Relaxed structures: GaAs0.125Sb0.875/AlAs on In0.425Ga0.575As(110)

Each layer is strained to the substrate's lattice, and an alloy is one quasirandom cell.

Bulk GaAs0.125Sb0.875, strained in its (110) plane (2 As, 16 Ga and 14 Sb atoms), relaxed in r2SCAN+rVV10:
32
Lattice="8.2533 0 0 0 11.672 0 0 0 8.7658" pbc="T T T"
Ga 4.113 0.062 1.098
Sb 2.047 4.303 1.102
Sb 6.206 4.324 1.115
Ga 4.116 5.837 1.105
Ga 0.01 5.863 1.093
Sb 2.045 10.215 1.114
Sb 6.207 10.215 1.116
Ga 0.014 0.134 1.206
As 0.024 1.471 3.308
Sb 4.118 1.458 3.307
Ga 6.289 2.871 3.295
Sb 0.018 7.238 3.301
Sb 4.106 7.232 3.302
Ga 2.065 8.788 3.286
Ga 6.187 8.753 3.301
Ga 1.982 2.944 3.382
Ga -0.001 0.113 5.375
Ga 4.131 0.028 5.478
As 2.04 4.325 5.46
Sb 6.202 4.328 5.466
Ga 0.091 5.785 5.477
Ga 4.024 5.756 5.464
Sb 2.043 10.212 5.463
Sb 6.213 10.204 5.461
Ga 2.05 3.018 7.561
Sb 0.015 1.438 7.657
Sb 4.108 1.46 7.651
Ga 6.199 2.95 7.67
Sb 0.017 7.24 7.653
Sb 4.109 7.245 7.653
Ga 2.047 8.812 7.672
Ga 6.206 8.785 7.659

Bulk AlAs, strained in its (110) plane (AlAs), relaxed in r2SCAN+rVV10:
{"group": "Imm2", "cell": {"a": 3.942, "b": 4.127, "c": 5.836}, "sites": [["Al", "2a", 0, 0, 0.2528], ["As", "2b", 0, 0.5, 0.4972]]}

A superlattice of the two layers (32 Al, 36 As, 32 Ga and 28 Sb atoms), relaxed in r2SCAN:
128
Lattice="8.2533 0 0 0 11.672 0 0 0 33.3005" pbc="T T T"
Ga 4.12 0.113 1.047
Ga 0.004 5.927 1.018
Sb 2.043 4.336 1.129
Sb 6.209 4.344 1.088
Ga 4.121 5.891 1.054
Sb 2.044 10.243 1.091
Sb 6.209 10.243 1.132
Ga 0.008 0.188 1.178
As 0.026 1.517 3.295
Sb 4.116 1.501 3.279
Ga 6.289 2.926 3.296
Sb 0.021 7.272 3.266
Sb 4.105 7.266 3.278
Ga 2.066 8.839 3.282
Ga 6.186 8.794 3.313
Ga 1.983 3.001 3.408
Ga 8.252 0.15 5.363
Ga 4.132 0.07 5.46
As 2.042 4.368 5.481
Sb 6.203 4.369 5.473
Ga 0.093 5.828 5.461
Ga 4.026 5.799 5.455
Sb 2.044 10.25 5.465
Sb 6.212 10.241 5.47
Sb 0.015 1.473 7.648
Sb 4.111 1.496 7.644
Ga 2.05 3.053 7.573
Sb 0.018 7.279 7.645
Sb 4.109 7.286 7.646
Ga 6.201 2.988 7.677
Ga 6.207 8.824 7.667
Ga 2.047 8.853 7.677
Ga 4.115 0.098 9.86
Sb 2.048 4.343 9.877
Sb 6.207 4.365 9.889
Ga 0.012 5.905 9.857
Ga 4.116 5.878 9.864
Sb 2.047 10.25 9.891
Sb 6.208 10.25 9.891
Ga 0.016 0.169 9.963
As 0.025 1.514 12.054
Sb 4.12 1.497 12.067
Ga 6.29 2.915 12.076
Sb 0.019 7.28 12.066
Sb 4.107 7.271 12.06
Ga 2.067 8.831 12.076
Ga 6.187 8.796 12.083
Ga 1.984 2.984 12.158
Ga 8.252 0.17 14.118
Ga 4.132 0.086 14.247
As 2.04 4.362 14.246
Ga 0.093 5.834 14.244
Ga 4.026 5.795 14.216
Sb 6.215 10.249 14.248
Sb 6.205 4.361 14.264
Sb 2.042 10.257 14.261
Sb 0.016 1.477 16.396
Sb 4.108 1.488 16.444
Ga 2.057 3.086 16.377
Sb 0.022 7.259 16.442
Sb 4.107 7.265 16.402
Ga 6.194 3.018 16.508
Ga 6.2 8.821 16.453
Ga 2.056 8.861 16.49
As 2.065 4.364 18.507
As 6.187 10.192 18.511
Al 0.005 11.577 18.55
As 6.187 4.373 18.559
Al 0.004 5.737 18.599
Al 4.121 5.749 18.579
As 2.065 10.198 18.552
Al 4.12 11.582 18.575
As 4.128 1.436 20.507
As 8.251 1.435 20.488
Al 2.064 2.846 20.458
Al 6.188 2.849 20.489
As 4.127 7.282 20.507
As 8.25 7.282 20.513
Al 2.062 8.686 20.495
Al 6.189 8.695 20.478
As 2.062 4.352 22.434
As 6.189 10.194 22.449
As 6.189 4.355 22.455
Al 4.126 5.781 22.465
Al 8.252 5.781 22.469
As 2.062 10.194 22.456
Al -0.001 11.62 22.463
Al 4.125 11.617 22.47
As 4.125 1.443 24.435
As 8.252 1.441 24.436
Al 2.062 2.869 24.418
Al 6.189 2.867 24.427
As -0.001 7.277 24.436
As 4.125 7.276 24.436
Al 2.062 8.704 24.428
Al 6.189 8.704 24.424
As 2.062 4.357 26.394
As 6.189 4.359 26.395
Al 4.126 5.785 26.407
Al 8.252 5.784 26.403
As 2.062 10.198 26.396
As 6.189 10.197 26.396
Al -0.001 11.625 26.413
Al 4.125 11.623 26.404
As -0.001 1.438 28.399
As 4.126 1.441 28.378
Al 2.063 2.868 28.37
Al 6.189 2.866 28.364
As 0 7.275 28.374
As 4.125 7.275 28.381
Al 2.062 8.699 28.359
Al 6.19 8.699 28.363
As 2.065 4.362 30.339
As 6.187 4.365 30.321
Al 8.252 5.771 30.339
As 2.064 10.192 30.322
As 6.188 10.191 30.328
Al 4.126 11.602 30.339
Al 4.127 5.781 30.356
Al -0.001 11.599 30.371
Al 6.194 2.818 32.236
As 4.128 1.445 32.278
As 8.25 1.437 32.329
Al 2.058 2.812 32.259
As 4.129 7.287 32.316
As 8.251 7.29 32.277
Al 2.057 8.668 32.255
Al 6.196 8.679 32.273
